Relaxed structures from a DFT study of these cases:
- RuO4 adsorbed on 4H-SiC(0001), with one H on each top Si atom
- the reaction RuO4 → RuO3(H)* + O(H)* (in which its Ru-O bond parts, with what it took from the surface in brackets) on 4H-SiC(0001), with one H on each top Si atom
- the reaction Si-H* + RuO4 → Si-(RuO4·H)* on 4H-SiC(0001), with one H on each top Si atom

They can include metastable forms and reference structures, such as a clean host or a free molecule. Learned potentials proposed many of the starting structures, and made any amorphous part.

A slab (C48H24O4RuSi48), relaxed in r2SCAN+rVV10 with the first 36 atoms held:
125
Lattice="10.6518 0 0 -5.3259 9.2248 0 0 0 27.5" pbc="T T F"
H 0 0 6
H 5.326 0 6
H 2.663 1.537 6
H 7.989 1.537 6
H 0 3.075 6
H 5.326 3.075 6
H -2.663 4.612 6
H 2.663 4.612 6
H 0 6.15 6
H 5.326 6.15 6
H -2.663 7.687 6
H 2.663 7.687 6
C 0 0 7.098
C 5.326 0 7.098
C 2.663 1.537 7.098
C 7.989 1.537 7.098
C 0 3.075 7.098
C 5.326 3.075 7.098
C -2.663 4.612 7.098
C 2.663 4.612 7.098
C 0 6.15 7.098
C 5.326 6.15 7.098
C -2.663 7.687 7.098
C 2.663 7.687 7.098
Si 3.551 0 7.729
Si 8.876 0 7.729
Si 0.888 1.537 7.729
Si 6.214 1.537 7.729
Si -1.775 3.075 7.729
Si 3.551 3.075 7.729
Si 0.888 4.612 7.729
Si 6.214 4.612 7.729
Si -1.775 6.15 7.729
Si 3.551 6.15 7.729
Si -4.438 7.687 7.729
Si 0.888 7.687 7.729
C 3.551 0 9.617
C 8.877 0 9.617
C 0.888 1.537 9.617
C 6.214 1.537 9.617
C -1.775 3.075 9.617
C 3.551 3.075 9.617
C 0.888 4.612 9.617
C 6.214 4.612 9.617
C -1.775 6.15 9.617
C 3.551 6.15 9.617
C -4.438 7.687 9.617
C 0.888 7.687 9.617
Si 0 0 10.246
Si 5.326 0 10.246
Si 2.663 1.537 10.246
Si 7.989 1.537 10.246
Si 0 3.075 10.246
Si 5.326 3.075 10.246
Si -2.663 4.612 10.246
Si 2.663 4.612 10.246
Si 0 6.149 10.246
Si 5.326 6.15 10.246
Si -2.663 7.687 10.246
Si 2.663 7.687 10.246
C 0 0 12.129
C 5.326 0 12.129
C 2.663 1.537 12.129
C 7.989 1.537 12.129
C 0 3.075 12.129
C 5.326 3.074 12.129
C -2.663 4.612 12.129
C 2.663 4.612 12.129
C 0 6.149 12.129
C 5.326 6.149 12.129
C -2.663 7.687 12.129
C 2.663 7.687 12.129
Si 1.776 0 12.763
Si 7.101 0 12.765
Si -0.888 1.538 12.763
Si 4.439 1.537 12.764
Si 1.776 3.075 12.764
Si 7.101 3.075 12.764
Si -0.887 4.612 12.764
Si 4.438 4.612 12.763
Si -3.55 6.149 12.764
Si 1.775 6.15 12.764
Si -0.887 7.687 12.763
Si 4.438 7.687 12.763
C 1.776 0 14.656
C 7.101 0 14.657
C -0.888 1.538 14.655
C 4.439 1.537 14.657
C 1.776 3.075 14.656
C 7.102 3.075 14.657
C -0.887 4.612 14.657
C 4.438 4.611 14.655
C -3.55 6.149 14.656
C 1.775 6.15 14.657
C -0.887 7.687 14.655
C 4.438 7.687 14.656
Si 0 0.001 15.269
Si 5.326 0 15.274
Si 2.663 1.538 15.276
Si 7.989 1.537 15.274
Si 0 3.075 15.274
Si 5.326 3.075 15.274
Si -2.662 4.612 15.276
Si 2.663 4.612 15.274
Si 0 6.149 15.274
Si 5.326 6.148 15.268
Si -2.661 7.687 15.268
Si 2.663 7.687 15.276
H -0.004 0.008 16.759
H 2.663 1.537 16.765
H 7.991 1.536 16.764
H 0 3.073 16.764
H 5.326 3.077 16.764
H -2.663 4.612 16.765
H 2.665 4.613 16.764
H 5.321 6.141 16.759
H -0.002 6.151 16.764
H -2.653 7.687 16.759
H 2.663 7.687 16.765
H -0.001 9.223 16.764
O 7 6.306 18.901
O 4.627 7.684 18.898
O -3.645 9.051 18.905
Ru 6.21 7.68 19.472
O 6.207 7.676 21.154

A slab (C48H24O4RuSi48), relaxed in r2SCAN+rVV10 with the first 36 atoms held:
125
Lattice="10.6518 0 0 -5.3259 9.2248 0 0 0 27.5" pbc="T T F"
H 0 0 6
H 5.326 0 6
H 2.663 1.537 6
H 7.989 1.537 6
H 0 3.075 6
H 5.326 3.075 6
H -2.663 4.612 6
H 2.663 4.612 6
H 0 6.15 6
H 5.326 6.15 6
H -2.663 7.687 6
H 2.663 7.687 6
C 0 0 7.098
C 5.326 0 7.098
C 2.663 1.537 7.098
C 7.989 1.537 7.098
C 0 3.075 7.098
C 5.326 3.075 7.098
C -2.663 4.612 7.098
C 2.663 4.612 7.098
C 0 6.15 7.098
C 5.326 6.15 7.098
C -2.663 7.687 7.098
C 2.663 7.687 7.098
Si 3.551 0 7.729
Si 8.876 0 7.729
Si 0.888 1.537 7.729
Si 6.214 1.537 7.729
Si -1.775 3.075 7.729
Si 3.551 3.075 7.729
Si 0.888 4.612 7.729
Si 6.214 4.612 7.729
Si -1.775 6.15 7.729
Si 3.551 6.15 7.729
Si -4.438 7.687 7.729
Si 0.888 7.687 7.729
C 3.551 0 9.617
C 8.877 0 9.617
C 0.889 1.537 9.617
C 6.214 1.537 9.617
C -1.775 3.074 9.616
C 3.551 3.075 9.617
C 0.888 4.612 9.617
C 6.214 4.612 9.617
C -1.775 6.15 9.617
C 3.551 6.15 9.616
C -4.438 7.687 9.616
C 0.888 7.687 9.617
Si 0.001 0 10.245
Si 5.326 0 10.247
Si 2.664 1.538 10.247
Si 7.99 1.537 10.246
Si 0 3.075 10.246
Si 5.326 3.074 10.247
Si -2.662 4.612 10.245
Si 2.663 4.613 10.246
Si 0 6.15 10.247
Si 5.326 6.15 10.245
Si -2.662 7.687 10.246
Si 2.663 7.687 10.246
C 0.001 0 12.128
C 5.326 0 12.131
C 2.664 1.538 12.132
C 7.99 1.537 12.128
C 0 3.075 12.129
C 5.325 3.074 12.131
C -2.662 4.611 12.127
C 2.662 4.613 12.129
C 5.326 6.15 12.126
C 0 6.15 12.131
C -2.662 7.687 12.13
C 2.663 7.687 12.13
Si 1.775 -0.001 12.763
Si 7.103 0 12.764
Si -0.887 1.537 12.763
Si 4.439 1.537 12.769
Si 1.775 3.076 12.764
Si 7.103 3.074 12.763
Si -0.888 4.612 12.764
Si 4.438 4.613 12.762
Si 7.101 6.148 12.761
Si 1.775 6.15 12.766
Si -0.887 7.687 12.766
Si 4.44 7.687 12.762
C 7.1 6.147 14.648
C 1.774 -0.001 14.655
C 7.099 0 14.657
C -0.888 1.538 14.654
C 4.44 1.534 14.669
C 1.775 3.076 14.656
C 7.104 3.075 14.653
C -0.887 4.614 14.655
C 4.437 4.614 14.651
C 1.775 6.15 14.661
C -0.887 7.692 14.662
C 4.439 7.688 14.652
Si 5.328 0 15.271
Si 10.65 0 15.273
Si 2.658 1.537 15.266
Si 7.99 1.539 15.275
Si -0.002 3.076 15.273
Si 5.33 3.082 15.273
Si -2.663 4.613 15.273
Si 2.665 4.612 15.275
Si -0.001 6.149 15.28
Si 5.326 6.15 15.271
Si -2.669 7.682 15.27
Si 2.666 7.687 15.271
H 10.649 -0.001 16.763
H 2.648 1.539 16.761
H 8.002 1.544 16.765
H -0.001 3.075 16.763
H 5.339 3.11 16.758
H -2.665 4.615 16.762
H 2.669 4.607 16.765
H -0.006 6.132 16.769
H 5.327 6.15 16.76
H -2.69 7.664 16.755
H 2.697 7.679 16.762
O 0.156 9.145 16.911
H 1.321 8.436 18.503
Ru 4.652 0.401 18.552
O 4.828 2.034 18.865
O -2.035 8.709 18.867
O 0.793 8.736 19.268

A slab (C48H24O4RuSi48), relaxed in r2SCAN+rVV10 with the first 36 atoms held:
125
Lattice="10.6518 0 0 -5.3259 9.2248 0 0 0 27.5" pbc="T T F"
H 0 0 6
H 5.326 0 6
H 2.663 1.537 6
H 7.989 1.537 6
H 0 3.075 6
H 5.326 3.075 6
H -2.663 4.612 6
H 2.663 4.612 6
H 0 6.15 6
H 5.326 6.15 6
H -2.663 7.687 6
H 2.663 7.687 6
C 0 0 7.098
C 5.326 0 7.098
C 2.663 1.537 7.098
C 7.989 1.537 7.098
C 0 3.075 7.098
C 5.326 3.075 7.098
C -2.663 4.612 7.098
C 2.663 4.612 7.098
C 0 6.15 7.098
C 5.326 6.15 7.098
C -2.663 7.687 7.098
C 2.663 7.687 7.098
Si 3.551 0 7.729
Si 8.876 0 7.729
Si 0.888 1.537 7.729
Si 6.214 1.537 7.729
Si -1.775 3.075 7.729
Si 3.551 3.075 7.729
Si 0.888 4.612 7.729
Si 6.214 4.612 7.729
Si -1.775 6.15 7.729
Si 3.551 6.15 7.729
Si -4.438 7.687 7.729
Si 0.888 7.687 7.729
C 3.551 0 9.617
C 8.877 0 9.617
C 0.888 1.537 9.617
C 6.214 1.537 9.617
C -1.775 3.075 9.617
C 3.551 3.075 9.617
C 0.888 4.612 9.617
C 6.214 4.612 9.617
C -1.775 6.15 9.617
C 3.551 6.15 9.617
C -4.438 7.687 9.617
C 0.888 7.687 9.617
Si 0 0 10.246
Si 5.326 0 10.246
Si 2.663 1.537 10.246
Si 7.989 1.537 10.246
Si 0 3.075 10.246
Si 5.326 3.075 10.246
Si -2.662 4.612 10.246
Si 2.664 4.612 10.246
Si 0 6.149 10.246
Si 5.326 6.15 10.246
Si -2.663 7.687 10.246
Si 2.663 7.687 10.246
C 0 0 12.129
C 5.326 0 12.129
C 2.664 1.537 12.129
C 7.989 1.537 12.129
C 0 3.075 12.13
C 5.326 3.075 12.129
C -2.663 4.612 12.13
C 2.664 4.612 12.129
C 0 6.15 12.13
C 5.326 6.15 12.129
C -2.663 7.687 12.129
C 2.663 7.687 12.129
Si 1.776 0 12.764
Si 7.101 0 12.764
Si -0.888 1.537 12.764
Si 4.439 1.537 12.764
Si 1.776 3.075 12.763
Si 7.101 3.074 12.764
Si -0.887 4.612 12.764
Si 4.439 4.612 12.764
Si -3.55 6.15 12.764
Si 1.776 6.15 12.764
Si -0.888 7.688 12.763
Si 4.439 7.687 12.764
C 1.775 0 14.656
C 7.101 -0.001 14.656
C -0.888 1.536 14.655
C 4.439 1.537 14.657
C 1.777 3.075 14.655
C 7.101 3.074 14.655
C -0.887 4.612 14.659
C 4.439 4.612 14.656
C 1.777 6.149 14.655
C -3.551 6.15 14.655
C -0.888 7.688 14.655
C 4.439 7.687 14.657
Si 0 0 15.274
Si 5.326 0 15.274
Si 2.663 1.537 15.274
Si 7.989 1.537 15.275
Si 0.002 3.072 15.269
Si 5.326 3.075 15.274
Si 2.664 4.612 15.275
Si 7.986 4.612 15.269
Si 5.326 6.149 15.274
Si 0.002 6.152 15.269
Si -2.663 7.688 15.275
Si 2.663 7.687 15.274
H 0 0.002 16.764
H 2.662 1.539 16.764
H 7.989 1.537 16.764
H 0.009 3.06 16.76
H 5.328 3.075 16.764
H 2.664 4.612 16.764
H 7.973 4.612 16.76
H 5.328 6.149 16.764
H 0.009 6.164 16.76
H -2.663 7.688 16.764
H 2.662 7.685 16.764
H 0 9.222 16.764
O -1.671 3.233 18.89
O 0.705 4.605 18.878
O -1.67 5.978 18.886
Ru -0.877 4.606 19.456
O -0.869 4.608 21.139

A slab (C48H24O4RuSi48), relaxed in r2SCAN+rVV10 with the first 36 atoms held:
125
Lattice="10.6518 0 0 -5.3259 9.2248 0 0 0 27.5" pbc="T T F"
H 0 0 6
H 5.326 0 6
H 2.663 1.537 6
H 7.989 1.537 6
H 0 3.075 6
H 5.326 3.075 6
H -2.663 4.612 6
H 2.663 4.612 6
H 0 6.15 6
H 5.326 6.15 6
H -2.663 7.687 6
H 2.663 7.687 6
C 0 0 7.098
C 5.326 0 7.098
C 2.663 1.537 7.098
C 7.989 1.537 7.098
C 0 3.075 7.098
C 5.326 3.075 7.098
C -2.663 4.612 7.098
C 2.663 4.612 7.098
C 0 6.15 7.098
C 5.326 6.15 7.098
C -2.663 7.687 7.098
C 2.663 7.687 7.098
Si 3.551 0 7.729
Si 8.876 0 7.729
Si 0.888 1.537 7.729
Si 6.214 1.537 7.729
Si -1.775 3.075 7.729
Si 3.551 3.075 7.729
Si 0.888 4.612 7.729
Si 6.214 4.612 7.729
Si -1.775 6.15 7.729
Si 3.551 6.15 7.729
Si -4.438 7.687 7.729
Si 0.888 7.687 7.729
C 3.551 0 9.617
C 8.877 0 9.617
C 0.888 1.537 9.617
C 6.214 1.537 9.617
C -1.775 3.074 9.617
C 3.551 3.075 9.617
C 0.888 4.613 9.617
C 6.214 4.613 9.617
C -1.775 6.15 9.617
C 3.55 6.15 9.617
C -4.438 7.687 9.617
C 0.888 7.687 9.617
Si 0.001 -0.001 10.246
Si 5.327 0 10.245
Si 2.663 1.538 10.245
Si 7.989 1.537 10.246
Si 0 3.075 10.246
Si 5.327 3.076 10.245
Si -2.662 4.612 10.246
Si 2.663 4.612 10.246
Si 0 6.15 10.247
Si 5.325 6.15 10.246
Si -2.663 7.687 10.247
Si 2.664 7.687 10.246
C 0.002 -0.001 12.13
C 5.327 0 12.129
C 2.663 1.538 12.129
C 7.99 1.536 12.13
C 0 3.075 12.13
C 5.327 3.076 12.128
C -2.661 4.611 12.128
C 2.662 4.612 12.13
C 5.324 6.15 12.128
C -0.001 6.151 12.131
C -2.663 7.687 12.131
C 2.664 7.687 12.13
Si 7.103 -0.001 12.763
Si -0.887 1.537 12.764
Si 4.44 1.54 12.757
Si 1.775 3.075 12.764
Si 7.103 3.075 12.766
Si -0.888 4.613 12.766
Si 4.438 4.613 12.766
Si 1.775 6.15 12.764
Si 7.1 6.147 12.761
Si -0.888 7.687 12.766
Si 4.439 7.687 12.765
Si -3.55 9.224 12.766
C 4.44 1.539 14.649
C 7.099 6.145 14.645
C 1.78 0.005 14.662
C 7.097 0 14.66
C -0.888 1.537 14.653
C 1.778 3.07 14.662
C 7.102 3.074 14.655
C -0.886 4.614 14.66
C 4.438 4.613 14.656
C 1.776 6.149 14.653
C -0.886 7.694 14.663
C 4.44 7.689 14.66
Si 5.323 0.012 15.243
Si 2.676 1.539 15.245
Si 0.001 0.003 15.278
Si 7.991 1.541 15.278
Si -0.003 3.073 15.27
Si 5.33 3.081 15.284
Si 2.666 4.615 15.279
Si 7.987 4.614 15.277
Si 5.329 6.148 15.277
Si 0.003 6.152 15.279
Si -2.669 7.677 15.279
Si 2.664 7.684 15.269
H 0.003 0.011 16.768
H 8.009 1.541 16.766
H 0.002 3.063 16.763
H 5.34 3.099 16.768
H -2.667 4.62 16.765
H 2.657 4.631 16.767
H 0.008 6.157 16.769
H 5.335 6.15 16.765
H -2.68 7.658 16.772
H 2.651 7.685 16.762
O 5.29 0.151 16.906
O 2.82 1.571 16.906
H 2.044 1.743 17.463
H 0.528 8.806 17.452
Ru 3.626 0.088 18.557
O 2.134 0.587 19.146
O -0.515 8.282 19.151

A slab (C48H24O4RuSi48), relaxed in r2SCAN+rVV10 with the first 36 atoms held:
125
Lattice="10.6518 0 0 -5.3259 9.2248 0 0 0 27.5" pbc="T T F"
H 0 0 6
H 5.326 0 6
H 2.663 1.537 6
H 7.989 1.537 6
H 0 3.075 6
H 5.326 3.075 6
H -2.663 4.612 6
H 2.663 4.612 6
H 0 6.15 6
H 5.326 6.15 6
H -2.663 7.687 6
H 2.663 7.687 6
C 0 0 7.098
C 5.326 0 7.098
C 2.663 1.537 7.098
C 7.989 1.537 7.098
C 0 3.075 7.098
C 5.326 3.075 7.098
C -2.663 4.612 7.098
C 2.663 4.612 7.098
C 0 6.15 7.098
C 5.326 6.15 7.098
C -2.663 7.687 7.098
C 2.663 7.687 7.098
Si 3.551 0 7.729
Si 8.876 0 7.729
Si 0.888 1.537 7.729
Si 6.214 1.537 7.729
Si -1.775 3.075 7.729
Si 3.551 3.075 7.729
Si 0.888 4.612 7.729
Si 6.214 4.612 7.729
Si -1.775 6.15 7.729
Si 3.551 6.15 7.729
Si -4.438 7.687 7.729
Si 0.888 7.687 7.729
C 3.551 0 9.617
C 8.877 0 9.617
C 0.888 1.537 9.617
C 6.214 1.538 9.617
C -1.776 3.075 9.617
C 3.551 3.075 9.617
C 0.889 4.611 9.616
C 6.213 4.613 9.617
C -1.775 6.149 9.616
C 3.551 6.15 9.618
C -4.439 7.687 9.617
C 0.888 7.687 9.617
Si 0 0 10.247
Si 5.327 0 10.244
Si 2.663 1.537 10.246
Si 7.989 1.537 10.247
Si 0 3.074 10.246
Si 5.326 3.075 10.246
Si -2.663 4.613 10.246
Si 2.664 4.613 10.246
Si 0.001 6.148 10.244
Si 5.326 6.15 10.248
Si -2.664 7.687 10.245
Si 2.663 7.688 10.247
C 0.001 0 12.131
C 5.327 0 12.127
C 2.663 1.538 12.129
C 7.989 1.537 12.132
C -0.001 3.074 12.129
C 5.326 3.075 12.13
C -2.664 4.613 12.13
C 2.664 4.613 12.129
C 0.002 6.147 12.124
C 5.327 6.15 12.132
C -2.664 7.687 12.127
C 2.664 7.689 12.133
Si 1.776 0 12.765
Si 7.1 0 12.766
Si -0.887 1.537 12.766
Si 4.437 1.538 12.762
Si 1.775 3.076 12.762
Si 7.102 3.076 12.764
Si -0.888 4.611 12.764
Si 4.439 4.612 12.766
Si 1.776 6.149 12.764
Si -3.55 6.151 12.769
Si -0.886 7.683 12.752
Si 4.439 7.687 12.768
C -0.886 7.682 14.634
C 7.091 0.001 14.669
C 4.44 1.532 14.657
C 9.764 1.535 14.659
C 1.775 3.077 14.65
C 7.102 3.078 14.654
C -0.888 4.611 14.653
C 4.441 4.611 14.659
C 1.777 6.149 14.655
C -3.546 6.157 14.665
C 4.438 7.688 14.659
C -3.548 9.224 14.659
Si -0.016 9.208 15.24
Si 2.659 1.542 15.276
Si 7.988 1.542 15.268
Si 0.001 3.076 15.274
Si 5.328 3.074 15.27
Si -2.66 4.615 15.282
Si 2.663 4.611 15.274
Si 0.002 6.146 15.273
Si 5.328 6.151 15.284
Si -2.65 7.692 15.263
Si 2.664 7.683 15.279
Si -5.324 9.223 15.28
H 10.646 0.007 16.769
H 7.978 1.544 16.763
H 2.65 1.569 16.764
H 0.004 3.076 16.763
H 5.334 3.065 16.762
H 2.661 4.608 16.764
H 7.992 4.594 16.77
H 0.006 6.136 16.76
H 5.316 6.145 16.772
H 2.673 7.681 16.768
O -2.59 7.704 16.892
O -0.127 9.072 16.902
H 5.738 0.405 17.474
Ru -1.772 8.226 18.504
O -0.644 8.995 19.41
O -3.046 7.402 19.599
H -3.777 8.013 19.767

A slab (C48H24O4RuSi48), relaxed in r2SCAN+rVV10 with the first 36 atoms held:
125
Lattice="10.6518 0 0 -5.3259 9.2248 0 0 0 27.5" pbc="T T F"
H 0 0 6
H 5.326 0 6
H 2.663 1.537 6
H 7.989 1.537 6
H 0 3.075 6
H 5.326 3.075 6
H -2.663 4.612 6
H 2.663 4.612 6
H 0 6.15 6
H 5.326 6.15 6
H -2.663 7.687 6
H 2.663 7.687 6
C 0 0 7.098
C 5.326 0 7.098
C 2.663 1.537 7.098
C 7.989 1.537 7.098
C 0 3.075 7.098
C 5.326 3.075 7.098
C -2.663 4.612 7.098
C 2.663 4.612 7.098
C 0 6.15 7.098
C 5.326 6.15 7.098
C -2.663 7.687 7.098
C 2.663 7.687 7.098
Si 3.551 0 7.729
Si 8.876 0 7.729
Si 0.888 1.537 7.729
Si 6.214 1.537 7.729
Si -1.775 3.075 7.729
Si 3.551 3.075 7.729
Si 0.888 4.612 7.729
Si 6.214 4.612 7.729
Si -1.775 6.15 7.729
Si 3.551 6.15 7.729
Si -4.438 7.687 7.729
Si 0.888 7.687 7.729
C 3.551 0 9.616
C 8.876 0 9.616
C 0.888 1.538 9.617
C 6.214 1.537 9.617
C -1.775 3.075 9.617
C 3.551 3.075 9.616
C 0.888 4.612 9.617
C 6.214 4.612 9.617
C -1.775 6.15 9.617
C 3.551 6.15 9.617
C -4.438 7.687 9.617
C 0.888 7.686 9.617
Si 0 0 10.245
Si 5.326 -0.001 10.245
Si 2.663 1.538 10.245
Si 7.989 1.537 10.246
Si 0 3.075 10.247
Si 5.326 3.075 10.246
Si -2.662 4.612 10.247
Si 2.664 4.613 10.246
Si 0 6.149 10.247
Si 5.327 6.15 10.247
Si -2.663 7.687 10.246
Si 2.663 7.687 10.246
C -0.001 0 12.127
C 5.326 -0.001 12.128
C 2.663 1.538 12.126
C 7.988 1.537 12.129
C 0 3.076 12.131
C 5.326 3.075 12.13
C -2.663 4.612 12.131
C 2.665 4.613 12.129
C 0 6.149 12.132
C 5.327 6.15 12.131
C -2.663 7.687 12.13
C 2.663 7.687 12.129
Si 1.774 0.002 12.76
Si 7.101 -0.001 12.764
Si -0.888 1.537 12.763
Si 4.438 1.536 12.762
Si 1.777 3.075 12.762
Si 7.101 3.074 12.763
Si -0.888 4.612 12.768
Si 4.439 4.612 12.766
Si -3.55 6.15 12.766
Si 1.777 6.15 12.764
Si -0.887 7.688 12.763
Si 4.439 7.688 12.764
C 1.774 0.003 14.648
C 7.102 0 14.654
C 4.439 1.536 14.652
C 9.764 1.536 14.653
C 1.778 3.075 14.651
C 7.103 3.076 14.657
C -0.891 4.612 14.669
C 4.44 4.612 14.661
C -3.547 6.147 14.661
C 1.777 6.15 14.656
C -0.887 7.689 14.655
C 4.44 7.687 14.655
Si 0.001 0 15.273
Si 5.327 0.001 15.273
Si 2.663 1.537 15.27
Si 7.99 1.536 15.275
Si 0.005 3.068 15.272
Si 5.325 3.072 15.271
Si 2.663 4.611 15.275
Si 7.988 4.611 15.269
Si 0.003 6.154 15.267
Si 5.327 6.151 15.279
Si -2.663 7.695 15.27
Si 2.665 7.688 15.273
H 0.005 0 16.762
H 5.326 0.001 16.763
H 2.663 1.536 16.76
H 7.988 1.523 16.765
H 0.026 3.048 16.758
H 5.302 3.05 16.762
H 2.657 4.609 16.765
H 0.011 6.16 16.761
H 5.314 6.164 16.768
H -2.669 7.722 16.754
H 2.664 7.688 16.763
O 7.839 4.52 16.909
H 6.614 3.885 18.487
Ru -1.989 4.975 18.559
O -0.682 3.984 18.88
O -2.076 6.614 18.873
O 7.14 4.17 19.258

A slab (C48H24O4RuSi48), relaxed in r2SCAN+rVV10 with the first 36 atoms held:
125
Lattice="10.6518 0 0 -5.3259 9.2248 0 0 0 27.5" pbc="T T F"
H 0 0 6
H 5.326 0 6
H 2.663 1.537 6
H 7.989 1.537 6
H 0 3.075 6
H 5.326 3.075 6
H -2.663 4.612 6
H 2.663 4.612 6
H 0 6.15 6
H 5.326 6.15 6
H -2.663 7.687 6
H 2.663 7.687 6
C 0 0 7.098
C 5.326 0 7.098
C 2.663 1.537 7.098
C 7.989 1.537 7.098
C 0 3.075 7.098
C 5.326 3.075 7.098
C -2.663 4.612 7.098
C 2.663 4.612 7.098
C 0 6.15 7.098
C 5.326 6.15 7.098
C -2.663 7.687 7.098
C 2.663 7.687 7.098
Si 3.551 0 7.729
Si 8.877 0 7.729
Si 0.888 1.537 7.729
Si 6.214 1.537 7.729
Si -1.775 3.075 7.729
Si 3.551 3.075 7.729
Si 0.888 4.612 7.729
Si 6.213 4.612 7.729
Si -1.775 6.15 7.729
Si 3.551 6.15 7.729
Si -4.438 7.687 7.729
Si 0.888 7.687 7.729
C 3.551 0 9.616
C 8.877 0 9.617
C 0.888 1.537 9.617
C 6.214 1.537 9.616
C -1.775 3.075 9.616
C 3.551 3.075 9.616
C 0.888 4.612 9.616
C 6.214 4.612 9.617
C -1.775 6.15 9.616
C 3.551 6.15 9.617
C -4.438 7.687 9.617
C 0.888 7.687 9.617
Si 0 0 10.246
Si 5.326 0 10.246
Si 2.663 1.538 10.246
Si 7.989 1.538 10.245
Si 0 3.075 10.246
Si 5.326 3.075 10.246
Si -2.663 4.612 10.246
Si 2.663 4.612 10.245
Si 0 6.15 10.246
Si 5.326 6.15 10.246
Si -2.663 7.687 10.245
Si 2.663 7.687 10.246
C 0 0 12.129
C 5.326 0 12.129
C 2.663 1.538 12.129
C 7.989 1.538 12.128
C 0 3.075 12.129
C 5.326 3.075 12.129
C -2.663 4.612 12.129
C 2.663 4.612 12.129
C 0 6.15 12.129
C 5.326 6.15 12.129
C -2.663 7.687 12.129
C 2.663 7.687 12.129
Si 1.776 0 12.763
Si 7.101 0.001 12.763
Si -0.888 1.538 12.763
Si 4.438 1.538 12.764
Si 1.775 3.075 12.764
Si 7.101 3.075 12.764
Si -0.888 4.612 12.764
Si 4.438 4.612 12.763
Si -3.55 6.15 12.763
Si 1.775 6.149 12.763
Si -0.887 7.687 12.764
Si 4.438 7.687 12.764
C 1.776 0 14.655
C 7.101 0.001 14.654
C -0.888 1.538 14.655
C 4.438 1.538 14.656
C 1.775 3.075 14.655
C 7.101 3.075 14.656
C -0.888 4.612 14.657
C 4.438 4.612 14.655
C 1.775 6.149 14.655
C -3.55 6.15 14.655
C -0.887 7.687 14.656
C 4.438 7.687 14.659
Si 0.002 0.002 15.269
Si 5.326 0 15.273
Si 2.663 1.538 15.273
Si 7.989 1.538 15.274
Si 0 3.075 15.273
Si 5.326 3.075 15.273
Si -2.663 4.613 15.273
Si 2.663 4.612 15.274
Si 5.328 6.147 15.269
Si 0 6.15 15.274
Si -2.662 7.687 15.274
Si 2.66 7.688 15.269
H 0.008 0.013 16.76
H 5.329 0 16.764
H 2.661 1.536 16.764
H 7.989 1.537 16.764
H 0 3.073 16.764
H 5.325 3.077 16.764
H -2.665 4.614 16.764
H 2.662 4.611 16.764
H 5.336 6.136 16.759
H 0.002 6.151 16.764
H -2.663 7.687 16.764
H 2.646 7.691 16.759
O 3.632 6.318 18.846
O 6.022 7.664 18.898
O 3.659 9.061 18.912
Ru 4.433 7.668 19.457
O 4.42 7.626 21.139

A slab (C48H24Si48), relaxed in r2SCAN+rVV10 with the first 36 atoms held:
120
Lattice="10.6518 0 0 -5.3259 9.2248 0 0 0 27.5" pbc="T T F"
H 0 0 6
H 5.326 0 6
H 2.663 1.537 6
H 7.989 1.537 6
H 0 3.075 6
H 5.326 3.075 6
H -2.663 4.612 6
H 2.663 4.612 6
H 0 6.15 6
H 5.326 6.15 6
H -2.663 7.687 6
H 2.663 7.687 6
C 0 0 7.098
C 5.326 0 7.098
C 2.663 1.537 7.098
C 7.989 1.537 7.098
C 0 3.075 7.098
C 5.326 3.075 7.098
C -2.663 4.612 7.098
C 2.663 4.612 7.098
C 0 6.15 7.098
C 5.326 6.15 7.098
C -2.663 7.687 7.098
C 2.663 7.687 7.098
Si 3.551 0 7.729
Si 8.876 0 7.729
Si 0.888 1.537 7.729
Si 6.214 1.537 7.729
Si -1.775 3.075 7.729
Si 3.551 3.075 7.729
Si 0.888 4.612 7.729
Si 6.214 4.612 7.729
Si -1.775 6.15 7.729
Si 3.551 6.15 7.729
Si -4.438 7.687 7.729
Si 0.888 7.687 7.729
C 3.551 0 9.617
C 8.877 0 9.617
C 0.888 1.537 9.617
C 6.214 1.537 9.617
C -1.775 3.075 9.617
C 3.551 3.075 9.617
C 0.888 4.612 9.617
C 6.214 4.612 9.617
C -1.775 6.15 9.617
C 3.551 6.15 9.617
C -4.438 7.687 9.617
C 0.888 7.687 9.617
Si 0 0 10.246
Si 5.326 0 10.246
Si 2.663 1.537 10.246
Si 7.989 1.537 10.246
Si 0 3.075 10.246
Si 5.326 3.075 10.246
Si -2.663 4.612 10.246
Si 2.663 4.612 10.246
Si 0 6.15 10.246
Si 5.326 6.15 10.246
Si -2.663 7.687 10.246
Si 2.663 7.687 10.246
C 0 0 12.129
C 5.326 0 12.129
C 2.663 1.537 12.129
C 7.989 1.537 12.129
C 0 3.075 12.129
C 5.326 3.075 12.129
C -2.663 4.612 12.129
C 2.663 4.612 12.129
C 0 6.15 12.129
C 5.326 6.15 12.129
C -2.663 7.687 12.129
C 2.663 7.687 12.129
Si 1.776 0 12.764
Si 7.102 0 12.764
Si -0.887 1.537 12.764
Si 4.439 1.537 12.764
Si 1.776 3.075 12.764
Si 7.102 3.075 12.764
Si -0.887 4.612 12.764
Si 4.439 4.612 12.764
Si -3.55 6.15 12.764
Si 1.776 6.15 12.764
Si -0.887 7.687 12.764
Si 4.439 7.687 12.764
C 1.776 0 14.656
C 7.102 0 14.656
C -0.887 1.537 14.656
C 4.439 1.537 14.656
C 1.776 3.075 14.656
C 7.102 3.075 14.656
C -0.887 4.612 14.656
C 4.439 4.612 14.656
C -3.55 6.15 14.656
C 1.775 6.15 14.656
C -0.887 7.687 14.656
C 4.438 7.687 14.656
Si 0 0 15.273
Si 5.326 0 15.272
Si 2.663 1.537 15.273
Si 7.989 1.537 15.273
Si 0 3.075 15.273
Si 5.326 3.075 15.273
Si -2.663 4.612 15.273
Si 2.663 4.612 15.273
Si 0 6.15 15.273
Si 5.326 6.15 15.273
Si -2.663 7.687 15.273
Si 2.663 7.687 15.273
H 0 0 16.763
H 5.327 0 16.763
H 2.663 1.537 16.763
H 7.989 1.537 16.763
H 0 3.075 16.763
H 5.326 3.075 16.763
H -2.663 4.612 16.763
H 2.663 4.612 16.763
H 5.326 6.15 16.763
H 0 6.15 16.763
H -2.663 7.687 16.763
H 2.663 7.687 16.763
